Relaxed structures: amorphous SiO2/HfO2 with an oxide layer of 75% P and 25% Tl

Each slab has the added oxide between SiO2 below and HfO2 above. Learned potentials melted, quenched and relaxed it. DFT then relaxed only its middle, for up to 12 steps.

A slab (Hf24O112P6Si24Tl2), relaxed in r2SCAN:
168
Lattice="10.5 0 0 0 10.5 0 0 0 30" pbc="T T F"
O 3.919 6.022 5.247
O 6.755 5.609 5.257
O 9.316 6.219 5.264
O 10.026 8.776 5.263
O 8.464 3.611 5.431
O 1.366 6.71 5.429
O 8.96 0.891 5.646
Si 8.218 5.173 5.83
Si 10.4 7.28 5.831
O 2.693 2.35 5.944
Si 5.292 5.45 5.93
O 5.055 3.831 5.998
O 0.951 0.298 6.111
Si 9.948 10.167 6.113
Si 2.692 6.386 6.281
Si 8.991 2.382 6.35
O 4.995 1.237 6.638
Si 4.161 2.634 6.615
O 0.071 2.704 6.622
Si 1.38 1.749 6.709
O 3.12 7.67 7.175
O 5.299 9.043 7.249
O 5.401 6.365 7.297
O 2.547 5.173 7.374
O 8.339 5.241 7.449
O 10.437 7.407 7.462
O 9.418 9.768 7.612
O 8.08 2.36 7.704
Si 5.199 0.071 7.764
Si 4.609 7.704 7.832
O 3.86 3.095 8.137
O 1.715 1.569 8.272
O 6.625 0.3 8.472
Si 9.597 8.398 8.461
O 3.906 0.121 8.742
Si 3.162 4.442 8.702
O 8.208 7.57 8.731
Si 8.342 5.941 8.89
Si 7.507 1.547 8.98
Si 2.714 0.987 9.384
O 4.367 5.156 9.506
O 4.501 7.706 9.466
O 7.117 5.32 9.736
O 1.973 4.332 9.793
O 9.665 5.699 9.829
O 8.758 1.072 9.879
O 10.332 8.695 9.864
O 6.51 2.352 9.991
O 1.794 0.12 10.37
O 3.346 2.096 10.366
Si 4.37 6.444 10.49
Si 2.109 4.85 11.334
Si 6.861 5.336 11.343
O 2.964 6.273 11.327
Si 8.9 0.833 11.477
Si 9.777 5.821 11.466
O 5.638 6.419 11.514
Si 10.13 8.775 11.487
Si 6.384 2.414 11.618
O 8.831 9.729 11.76
Si 1.263 0.439 11.868
O 10.396 1.332 11.884
O 0.611 5.004 11.9
Si 3.458 2.255 11.959
O 6.314 3.972 11.978
O 8.293 5.541 12.045
O 10.035 7.3 12.038
O 7.652 1.578 12.209
O 2.967 3.785 12.245
O 4.998 1.865 12.29
O 0.853 9.448 12.335
O 2.446 1.197 12.683
O 9.474 3.689 13.848
Tl 5.229 9.252 13.982
O 7.322 7.796 14.681
Tl 2.977 5.851 14.884
O 7.345 2.949 15.046
P 9.003 3.095 15.087
O 5.83 0.893 15.22
O 9.483 1.65 15.412
O 2.918 8.385 15.463
P 6.393 2.035 15.943
P 7.799 7.987 16.061
O 0.924 9.821 16.161
O 8.505 9.353 16.295
O 5.209 2.995 16.431
O 9.259 3.918 16.397
O 0.915 7.301 16.539
P 1.825 8.57 16.46
O 4.657 5.438 16.653
O 8.636 6.885 16.71
Hf 9.795 0.233 16.841
O 6.456 8.134 16.978
O 7.244 1.728 17.195
P 5.274 4.316 17.386
O 6.748 4.444 17.764
Hf 10.255 6.199 17.814
O 2.319 8.778 17.919
Hf 8.359 3.216 18.131
O 9.82 1.821 18.252
O 1.195 4.959 18.423
P 6.389 8.538 18.492
O 6.408 10.046 18.62
O 4.565 3.964 18.716
O 10.037 9.968 18.703
O 9.16 4.849 19.012
O 5.087 7.91 19.002
O 7.585 7.923 19.193
O 10.373 7.494 19.344
Hf 1.216 9.164 19.562
O 4.462 0.886 19.666
O 1.395 0.706 19.941
O 8.087 2.509 20.101
Hf 9.785 1.041 20.199
Hf 1.485 4.48 20.275
Hf 6.338 0.621 20.401
O 3.03 5.821 20.556
Hf 4.556 4.231 20.721
Hf 8.908 8.142 20.73
O 8.192 10.223 20.653
O 2.878 3.017 20.819
Hf 4.221 7.631 20.783
O 2.853 9.154 20.774
Hf 3.104 0.94 20.928
Hf 8.867 4.566 20.982
O 0.089 2.877 21.059
O 0.202 5.636 21.246
O 8.158 6.312 21.201
O 5.643 2.578 21.275
O 5.447 6.001 21.259
O 0.036 9.41 21.257
O 5.568 9.476 21.287
O 4.224 0.796 22.883
O 9.475 0.801 22.881
O 4.228 4.297 22.883
O 9.478 4.302 22.882
O 4.23 7.802 22.886
O 9.482 7.794 22.884
O 1.499 0.796 23.076
O 6.749 0.797 23.08
O 1.503 4.297 23.078
O 6.753 4.298 23.077
O 1.508 7.796 23.077
O 6.755 7.795 23.079
Hf 0.385 2.547 23.364
Hf 5.635 2.547 23.367
Hf 0.387 6.047 23.367
Hf 5.639 6.046 23.367
Hf 0.388 9.545 23.363
Hf 5.636 9.545 23.368
Hf 2.97 0.795 24.465
Hf 8.22 0.797 24.465
Hf 2.971 4.294 24.467
Hf 8.222 4.297 24.466
Hf 2.974 7.795 24.468
Hf 8.224 7.795 24.467
O 4.262 2.546 24.835
O 9.512 2.549 24.833
O 4.265 6.044 24.836
O 9.516 6.046 24.839
O 4.265 9.547 24.841
O 9.514 9.549 24.831
O 1.821 2.544 24.893
O 7.072 2.548 24.894
O 1.824 6.047 24.897
O 7.075 6.046 24.896
O 1.823 9.544 24.892
O 7.074 9.545 24.894

A slab (Hf24O112P6Si24Tl2), relaxed in r2SCAN:
168
Lattice="10.5 0 0 0 10.5 0 0 0 30" pbc="T T F"
O 10.116 6.56 5.246
O 10.09 9.16 5.177
O 9.346 1.275 5.261
O 9.196 4.045 5.392
O 2.081 8.043 5.486
Si 0.441 7.893 5.758
O 7.469 5.895 5.927
Si 9.087 5.543 6.038
O 7.614 9.796 6.049
Si 9.2 10.285 5.953
O 4.703 9.292 6.077
O 5.853 1.203 6.243
Si 9.341 2.633 6.182
O 4.55 5.86 6.233
Si 3.198 8.731 6.558
Si 6.062 10.117 6.588
O 5.995 3.833 6.704
Si 6.083 5.442 6.7
O 0.166 2.857 7.084
Si 6.465 2.39 7.186
O 8.076 2.392 7.161
O 2.293 9.936 7.153
Si 3.392 6.002 7.435
O 0.282 7.858 7.4
O 10.027 10.475 7.358
O 1.754 5.787 7.501
O 9.614 5.577 7.614
O 3.493 7.612 7.711
O 6.267 6.156 8.143
Si 1.002 10.329 8.052
Si 0.398 6.431 8.21
O 6.15 9.936 8.205
O 3.85 4.76 8.404
O 1.461 1.271 8.634
Si 0.568 2.601 8.626
O 6.029 2.026 8.704
O 1.489 3.771 9.242
Si 6.294 0.582 9.367
O 1.179 9.399 9.423
O 9.675 2.591 9.451
Si 3.074 3.886 9.547
O 3.694 2.408 9.695
Si 6.497 6.427 9.684
O 7.827 0.651 9.849
O 0.419 6.459 9.827
O 7.604 7.6 9.915
O 5.031 6.867 10.222
Si 8.785 1.779 10.515
O 7.099 5.135 10.464
O 5.178 0.45 10.551
Si 3.855 1.35 10.922
Si 1.946 9.492 10.864
O 3.219 4.544 11.032
O 2.535 0.462 11.096
O 3.257 8.522 11.12
O 7.77 2.771 11.296
O 9.906 1.071 11.442
Si 4.682 7.762 11.539
Si 7.787 8.074 11.466
Si 7.064 4.147 11.747
O 8.526 9.46 11.657
Hf 0.16 6.294 11.791
O 0.682 9.23 11.945
O 6.237 8.2 11.975
O 8.908 7.058 12.133
O 5.555 4.121 12.233
O 3.874 2.234 12.285
Si 3.984 3.842 12.309
Si 9.818 10.197 12.282
O 10.251 4.484 12.47
O 4.262 6.764 12.727
O 7.873 4.622 13.091
O 1.611 6.63 13.128
O 4.798 9.623 13.517
O 3.276 4.541 13.598
Si 3.082 6.169 13.61
P 9.273 4.233 13.697
O 9.577 10.477 13.826
O 9.296 2.744 14.05
O 6.606 2.482 14.765
O 9.594 5.147 14.837
P 5.519 9.457 14.771
O 5.758 7.827 15.046
O 6.898 10.098 14.958
Hf 8.148 1.317 15.075
O 3.451 6.701 15.14
Tl 10.23 8.578 15.257
O 5.521 5.365 15.644
P 4.902 6.742 15.794
O 4.646 9.813 15.984
O 9.78 0.625 16.255
Hf 6.032 3.422 16.412
O 1.761 0.139 16.664
Tl 0.613 5.099 16.793
O 4.563 2.259 16.916
O 7.761 2.316 16.984
P 0.423 0.544 17.228
O 4.716 7.183 17.201
Hf 3.941 0.423 17.428
O 0.629 2.074 17.758
O 6.593 4.448 18.223
O 10.47 10.243 18.461
O 6.944 8.434 18.559
O 3.285 9.207 18.644
O 5.412 0.143 18.756
O 9.647 4.213 18.771
O 2.626 1.208 18.932
Hf 8.025 3.035 18.907
O 2.129 3.613 18.998
P 1.506 2.251 19.084
Hf 4.856 8.015 19.096
O 8.958 7.073 19.522
O 4.224 6.195 19.668
P 7.687 7.851 19.754
O 6.189 2.731 19.896
O 1.116 6.342 19.886
O 8.303 1.269 19.99
O 0.661 1.707 20.236
Hf 5.929 4.837 20.228
Hf 9.807 0.029 20.401
Hf 2.55 5.13 20.448
Hf 9.897 5.354 20.374
O 6.59 6.946 20.366
Hf 5.969 0.905 20.499
Hf 2.876 10.206 20.454
O 8.078 9.06 20.724
O 7.952 4.323 20.762
O 4.418 8.948 20.913
O 0.977 9.481 20.929
O 4.157 1.139 21.005
O 4.288 4.044 20.993
O 0.848 4.118 21.064
O 2.636 5.198 22.563
O 6.152 5.195 22.565
O 9.64 5.201 22.566
O 6.152 10.445 22.571
O 9.652 10.45 22.568
O 2.641 10.451 22.566
O 2.641 2.675 22.757
O 6.144 2.669 22.755
O 9.642 2.674 22.759
O 2.647 7.925 22.753
O 6.149 7.922 22.758
O 9.648 7.923 22.763
Hf 0.89 3.793 23.047
Hf 4.393 3.788 23.044
Hf 7.893 3.792 23.049
Hf 4.398 9.041 23.05
Hf 0.897 9.045 23.05
Hf 7.9 9.041 23.052
Hf 2.642 1.208 24.148
Hf 6.145 1.207 24.15
Hf 9.644 1.207 24.15
Hf 2.644 6.458 24.143
Hf 6.146 6.455 24.147
Hf 9.646 6.455 24.151
O 0.891 5.167 24.519
O 4.394 5.165 24.509
O 7.895 5.165 24.523
O 0.897 10.417 24.524
O 4.394 10.416 24.517
O 7.901 10.417 24.521
O 0.892 2.359 24.577
O 4.393 2.357 24.575
O 7.89 2.358 24.578
O 0.9 7.608 24.577
O 4.394 7.605 24.575
O 7.894 7.607 24.58

A slab (Hf24O112P6Si24Tl2), relaxed in r2SCAN:
168
Lattice="10.5 0 0 0 10.5 0 0 0 30" pbc="T T F"
O 8.869 8.301 5.222
O 10.175 5.834 5.343
O 0.759 0.532 5.479
O 0.396 3.266 5.524
O 6.502 7.397 5.469
O 6.655 10.052 5.472
O 6.299 2.237 5.608
O 8.28 4 5.623
O 0.887 8.255 5.783
Si 10.03 7.358 5.909
Si 7.415 8.677 5.866
Si 9.808 4.388 6.017
O 5.803 4.938 6.021
Si 6.811 3.659 6.215
Si 0.844 1.93 6.329
Si 6.358 0.833 6.453
Si 0.954 9.727 6.465
Si 6.037 6.415 6.664
O 2.39 1.992 6.893
O 2.43 9.941 7.133
O 4.859 0.7 7.169
O 4.779 7.23 7.306
O 7.738 0.859 7.351
O 10.222 1.77 7.529
O 9.678 7.114 7.473
O 7.6 8.695 7.508
O 10.159 9.803 7.487
Si 3.263 0.778 7.603
O 9.866 4.404 7.632
O 6.827 3.411 7.811
O 7.197 6.24 7.823
Si 9.21 0.554 7.998
Si 8.287 7.394 8.241
O 2.878 5.903 8.373
O 4.265 3.652 8.63
Si 3.914 7.117 8.649
Si 5.82 3.382 9.047
O 1.562 3.836 8.986
Si 10.454 4.032 9.07
O 3.119 0.946 9.216
Si 2.994 4.51 9.18
O 3.028 8.349 9.217
O 8.931 0.298 9.574
O 5.949 1.926 9.731
O 8.611 7.605 9.797
O 10.041 2.701 9.908
O 4.885 6.719 9.894
O 6.346 4.465 10.107
O 9.874 5.189 10.053
O 0.718 8.065 10.51
Si 2.3 8.366 10.689
Si 2.891 0.854 10.82
O 3.286 4.819 10.755
Si 9.682 7.881 11.012
Si 8.662 0.216 11.174
Si 4.162 6.118 11.239
Si 5.87 1.58 11.31
O 1.703 1.875 11.326
O 2.431 9.867 11.262
Si 0.15 2.41 11.395
O 7.093 0.521 11.574
O 4.335 1.086 11.569
Si 9.514 5.089 11.65
Si 6.445 4.455 11.722
O 3.088 7.287 11.654
O 9.094 9.238 11.694
O 9.637 1.269 11.959
O 7.981 4.772 12.084
O 9.719 6.646 12.085
O 6.101 2.932 12.195
O 10.46 3.845 12.192
O 5.345 5.574 12.224
Tl 2.935 0.408 14.476
O 2.991 3.422 14.754
O 3.193 7.915 14.934
O 0.326 10.024 15.053
Tl 8.299 10.474 15.195
O 2.141 5.688 15.513
O 0.726 3.698 15.778
P 2.293 4.145 15.806
P 2.399 7.207 15.942
O 9.227 2.204 16.015
O 0.864 7.71 15.995
P 0.611 9.28 16.316
O 4.183 1.285 16.513
O 7.956 6.489 16.558
P 10.132 3.105 16.724
O 1.94 9.696 16.981
O 2.751 4.001 17.259
O 9.345 4.451 17.264
O 9.929 9.36 17.294
O 6.748 4.323 17.381
P 7.911 5.291 17.369
O 2.907 7.214 17.394
O 6.041 0.104 17.814
P 4.789 0.991 17.811
O 0.261 2.71 18.065
O 5.048 2.302 18.715
Hf 2.683 8.828 18.751
O 3.875 0.252 18.898
O 8.116 5.457 18.997
O 0.873 7.823 19.022
O 8.06 8.064 19.13
O 4.72 8.208 19.107
O 8.198 0.072 19.306
O 8.065 2.921 19.338
Hf 2.837 4.248 19.259
O 1.042 5.107 19.281
O 4.612 5.187 19.274
O 1.138 10.301 19.349
Hf 6.48 9.245 19.38
Hf 9.847 9.222 19.409
Hf 6.315 3.944 19.475
Hf 9.783 4.025 19.488
O 2.733 2.54 20.269
O 2.792 7.795 20.642
Hf 1.162 1.163 20.729
Hf 4.501 1.327 20.7
Hf 8.139 1.431 20.697
O 10.084 2.515 20.736
Hf 1.052 6.67 20.677
Hf 4.586 6.773 20.655
Hf 8.066 6.757 20.732
O 6.172 0.029 20.983
O 6.161 2.569 20.963
O 6.345 7.832 20.996
O 9.817 7.823 20.986
O 2.83 5.314 21.125
O 6.458 5.277 21.078
O 9.716 5.27 21.124
O 9.845 0.046 21.188
O 2.899 0.155 21.276
O 1.07 1.207 22.812
O 4.574 1.202 22.811
O 8.078 1.206 22.816
O 1.074 6.458 22.824
O 4.576 6.453 22.821
O 8.081 6.455 22.82
O 1.077 3.93 23.02
O 4.574 3.926 23.01
O 8.079 3.929 23.015
O 1.078 9.178 23.012
O 4.579 9.175 23.006
O 8.082 9.178 23.01
Hf 2.827 5.044 23.308
Hf 6.326 5.044 23.301
Hf 9.828 5.047 23.308
Hf 2.828 10.293 23.292
Hf 6.33 10.293 23.295
Hf 9.829 10.297 23.298
Hf 1.075 2.455 24.402
Hf 4.574 2.455 24.397
Hf 8.076 2.458 24.402
Hf 1.079 7.711 24.407
Hf 4.58 7.709 24.402
Hf 8.081 7.709 24.402
O 2.824 1.162 24.763
O 6.325 1.162 24.768
O 9.826 1.165 24.773
O 2.828 3.604 24.835
O 6.323 3.604 24.825
O 9.825 3.606 24.834
O 2.828 6.416 24.778
O 6.331 6.413 24.773
O 9.828 6.417 24.782
O 2.831 8.858 24.825
O 6.33 8.856 24.823
O 9.83 8.86 24.83

A slab (Hf24O112P6Si24Tl2), relaxed in r2SCAN:
168
Lattice="10.5 0 0 0 10.5 0 0 0 30" pbc="T T F"
O 4.819 0.511 5.239
O 2.461 5.691 5.403
O 5.513 8.206 5.391
O 7.657 6.452 5.544
O 1.726 8.403 5.506
O 7.354 10.024 5.507
O 10.147 10.12 5.479
O 2.208 0.648 5.567
O 3.628 3.132 5.593
O 5.112 5.533 5.58
O 10.402 6.494 5.773
Si 5.764 9.775 5.834
Si 3.611 1.467 5.916
Si 3.704 4.766 6.006
Si 6.106 6.777 5.983
Si 1.471 6.856 6.041
Si 1.202 9.896 5.986
Si 8.765 9.824 6.324
Si 8.962 6.721 6.515
O 8.879 8.307 6.92
O 5.441 9.821 7.441
O 8.666 0.412 7.513
O 3.866 1.414 7.516
O 3.632 4.993 7.626
O 1.766 6.825 7.65
O 6.324 6.992 7.588
O 1.096 9.805 7.59
O 8.414 3.063 7.661
O 8.94 5.704 7.795
Si 5.03 0.634 8.333
Si 7.987 1.631 8.31
O 6.371 1.542 8.383
Si 3.048 6.274 8.471
Si 8.961 4.293 8.591
O 4.09 7.516 8.669
O 0.04 3.918 8.952
Si 5.695 7.519 8.968
Si 0.568 10.022 9.097
O 0.677 1.134 9.364
O 9.569 9.562 9.613
O 6.197 8.907 9.661
O 4.262 0.312 9.771
O 1.488 8.887 9.839
O 8.482 1.706 9.859
Si 0.707 2.694 9.897
O 8.094 4.732 9.864
O 2.784 5.726 9.953
O 6.326 6.412 10.019
O 2.292 2.935 10.14
O 8.795 7.122 10.078
P 7.742 6.069 10.616
Si 9.14 8.56 10.827
O 4.949 3.389 11.235
Si 6.335 9.454 11.198
Si 3.741 0.025 11.35
O 10.289 2.763 11.274
Si 8.732 2.3 11.357
Si 3.347 3.039 11.395
Si 1.459 8.535 11.437
O 6.59 0.559 11.495
Si 2.968 5.873 11.565
O 7.78 8.876 11.641
O 7.574 3.351 11.725
O 1.921 7.067 11.926
O 10.382 8.569 11.865
O 4.85 9.403 11.855
O 2.397 9.766 11.908
O 3.464 1.511 11.982
O 4.418 6.366 12.043
O 7.769 5.962 12.062
O 2.72 4.358 12.164
Si 6.111 3.457 12.402
O 8.572 1.27 12.648
P 7.075 0.871 13.003
O 6.176 2.091 13.341
O 5.821 4.634 13.414
Si 5.112 6.104 13.523
O 6.097 7.278 13.914
O 6.943 10.305 13.992
Tl 10.194 5.151 14.108
O 3.891 5.919 14.555
O 1.723 5.022 15.333
Tl 2.701 9.698 15.588
P 2.816 5.948 15.734
Hf 6.64 7.854 15.76
O 8.254 6.531 15.87
O 5.204 9.223 15.958
O 2.521 7.358 16.08
O 7.142 1.984 16.176
O 9.257 4.362 16.453
O 7.796 9.339 16.539
Hf 6.262 0.255 16.657
O 4.395 1.304 16.927
O 3.601 5.214 16.937
O 5.729 6.452 16.866
P 8.887 5.772 17.048
Hf 8.488 2.692 17.34
O 9.481 1.072 17.395
O 10.176 6.474 17.421
P 4.884 5.574 17.787
P 3.483 1.381 18.145
O 5.488 4.212 18.123
O 2.65 0.095 18.241
O 2.516 2.575 18.221
O 7.944 5.536 18.232
Hf 9.003 9.89 18.436
O 6.659 10.344 18.572
O 0.428 9.263 18.843
O 1.895 6.31 18.89
O 7.532 2.778 19.088
O 4.604 6.364 19.06
O 8.598 8.025 19.121
Hf 0.173 7.228 19.276
O 4.395 1.495 19.412
O 10.306 2.972 19.687
Hf 5.566 3.229 19.977
O 8.957 0.416 20.125
Hf 1.792 3 20.123
O 4.003 9.295 20.123
Hf 2.092 9.808 20.119
O 3.761 4.098 20.247
Hf 7.744 6.494 20.231
Hf 5.804 9.961 20.329
Hf 2.985 6.046 20.41
O 9.577 6.035 20.395
Hf 8.731 2.244 20.587
O 1.55 1.124 20.827
O 6.623 4.719 20.841
O 1.495 7.99 20.845
O 6.426 1.386 20.942
O 1.453 4.77 20.948
O 6.566 8.174 20.866
O 2.666 2.916 22.51
O 7.919 2.917 22.528
O 2.662 6.415 22.509
O 7.914 6.42 22.527
O 2.668 9.929 22.511
O 7.923 9.926 22.528
O 0.137 2.917 22.714
O 5.393 2.919 22.72
O 0.134 6.416 22.71
O 5.388 6.42 22.713
O 0.14 9.918 22.715
O 5.394 9.921 22.719
Hf 1.254 1.169 22.996
Hf 6.508 1.17 23.013
Hf 1.25 4.667 22.993
Hf 6.504 4.669 23.01
Hf 1.249 8.167 22.992
Hf 6.503 8.17 23.011
Hf 3.913 2.918 24.1
Hf 9.171 2.914 24.11
Hf 3.912 6.418 24.098
Hf 9.168 6.415 24.109
Hf 3.916 9.922 24.099
Hf 9.173 9.917 24.111
O 2.623 1.173 24.471
O 5.063 1.169 24.532
O 7.877 1.169 24.489
O 10.32 1.166 24.531
O 2.619 4.67 24.467
O 5.059 4.671 24.528
O 7.873 4.668 24.484
O 10.316 4.665 24.528
O 2.62 8.171 24.461
O 5.058 8.169 24.529
O 7.873 8.169 24.484
O 10.316 8.163 24.526

A slab (Hf24O112P6Si24Tl2), relaxed in r2SCAN:
168
Lattice="10.5 0 0 0 10.5 0 0 0 30" pbc="T T F"
O 3.032 5.545 5.218
O 3.666 2.724 5.294
O 1.016 7.548 5.252
O 10.329 9.98 5.443
O 8.821 7.913 5.519
O 6.169 8.656 5.642
O 4.324 0.111 5.679
O 1.853 0.997 5.825
O 9.912 2.078 5.939
O 6.963 6.157 5.882
Si 2.386 6.914 5.899
O 3.54 8.05 5.88
Si 10.304 8.427 5.921
Si 3.625 4.202 5.984
Si 3.38 1.358 6.146
Si 7.364 7.682 6.186
Si 4.714 9.126 6.223
Si 0.332 0.782 6.261
O 7.902 3.769 6.371
O 5.187 4.408 6.351
O 10.488 4.592 6.663
Si 6.7 4.818 6.728
Si 9.413 3.357 6.806
O 2.556 3.998 7.207
O 1.871 6.428 7.383
Si 1.29 4.928 7.619
O 10.494 8.426 7.551
O 3.558 1.579 7.753
O 7.48 7.823 7.785
O 4.841 9.188 7.825
O 0.295 0.471 7.865
O 6.757 5.049 8.34
O 9.469 2.91 8.367
Si 10.331 9.633 8.64
O 4.723 3.605 8.967
O 4.443 6.25 9.014
O 8.769 9.714 9.042
Si 4.297 2.072 9.098
O 0.783 4.676 9.14
Si 7.773 8.447 9.237
O 5.434 0.899 9.294
Si 5.42 5.044 9.264
Si 5.141 9.79 9.296
Si 10.166 3.565 9.648
O 6.425 9.021 9.898
O 0.648 9.475 10.039
Tl 2.618 6.77 10.238
O 8.457 7.41 10.294
O 3.914 9.487 10.332
O 3.37 2.034 10.424
O 0.45 2.458 10.501
O 8.998 4.219 10.544
O 5.981 4.965 10.779
Si 0.577 9.585 11.678
Si 8.739 7.411 11.902
Si 3.58 2.127 12.034
Si 3.682 9.59 11.951
Si 0.555 2.183 12.101
O 0.214 0.582 12.233
Si 8.852 4.335 12.153
O 9.947 8.495 12.191
O 2.098 9.219 12.187
Si 5.83 4.467 12.284
O 4.7 3.281 12.408
O 9.208 5.926 12.438
O 4.023 0.6 12.467
O 2.083 2.513 12.579
O 7.304 7.748 12.617
O 4.655 8.434 12.608
O 9.977 3.278 12.744
O 7.353 4.008 12.704
O 5.417 5.855 13.089
Si 5.813 7.439 13.184
Tl 1.326 5.637 13.891
O 5.869 7.785 14.789
O 2.377 0.656 14.932
O 0.474 2.347 15.261
O 4.271 2.417 15.352
O 10.324 6.993 15.39
P 3.478 1.261 15.785
O 1.053 9.218 15.904
O 4.542 10.416 15.905
O 9.718 4.438 16.124
P 5.995 7.243 16.233
P 0.848 7.752 16.24
P 0.381 3.464 16.29
O 2.17 6.988 16.284
O 1.737 4.226 16.365
O 9.316 0.348 16.538
O 4.92 6.229 16.514
O 7.394 6.798 16.524
O 6.89 0.198 16.614
Hf 0.914 0.643 16.586
P 5.504 10.102 17.049
O 5.678 8.54 17.106
O 2.791 1.309 17.185
Hf 3.252 5.291 17.32
P 8.199 0.525 17.519
Hf 9.195 6.093 17.474
O 0.174 2.585 17.57
O 0.088 7.753 17.61
O 8.038 1.878 18.191
O 5.088 0.104 18.368
O 4.276 4 18.383
O 0.154 5.17 18.494
O 8.077 4.758 18.634
O 0.687 0.043 18.716
O 8.182 9.994 18.663
O 2.852 6.217 18.943
Hf 9.566 3.339 19.207
O 8.74 7.208 19.229
Hf 10.193 8.696 19.478
O 5.983 6.821 19.839
O 3.976 8.61 19.894
O 0.955 3.187 19.968
O 3.173 1.804 20.165
Hf 4.523 3.301 20.185
O 5.922 1.791 20.276
Hf 1.06 5.425 20.295
Hf 7.61 5.826 20.322
O 0.856 7.404 20.279
Hf 4.343 0.03 20.359
Hf 1.147 1.181 20.432
Hf 4.172 6.831 20.44
Hf 7.663 0.691 20.453
O 9.392 1.82 20.479
O 6.085 4.489 20.929
O 2.925 4.747 20.938
O 9.53 4.773 20.858
O 9.469 9.791 20.944
O 6.212 9.841 20.97
O 2.41 10.141 21.002
O 4.352 0.674 22.547
O 4.351 5.919 22.548
O 0.845 0.672 22.552
O 7.855 0.668 22.556
O 0.842 5.919 22.552
O 7.847 5.918 22.552
O 0.846 3.395 22.741
O 4.348 3.397 22.741
O 7.846 3.39 22.741
O 0.85 8.647 22.743
O 4.354 8.649 22.732
O 7.856 8.644 22.743
Hf 2.596 4.515 23.034
Hf 6.1 4.515 23.035
Hf 9.595 4.514 23.034
Hf 2.603 9.766 23.03
Hf 6.106 9.767 23.03
Hf 9.602 9.767 23.041
Hf 0.848 1.93 24.133
Hf 4.35 1.932 24.13
Hf 7.848 1.93 24.136
Hf 0.847 7.181 24.132
Hf 4.349 7.184 24.125
Hf 7.849 7.179 24.134
O 2.604 0.642 24.497
O 6.1 0.643 24.499
O 9.603 0.641 24.513
O 2.597 5.894 24.498
O 6.1 5.893 24.504
O 9.597 5.89 24.504
O 2.597 3.083 24.561
O 6.098 3.084 24.565
O 9.596 3.082 24.561
O 2.603 8.333 24.555
O 6.098 8.334 24.555
O 9.6 8.332 24.568
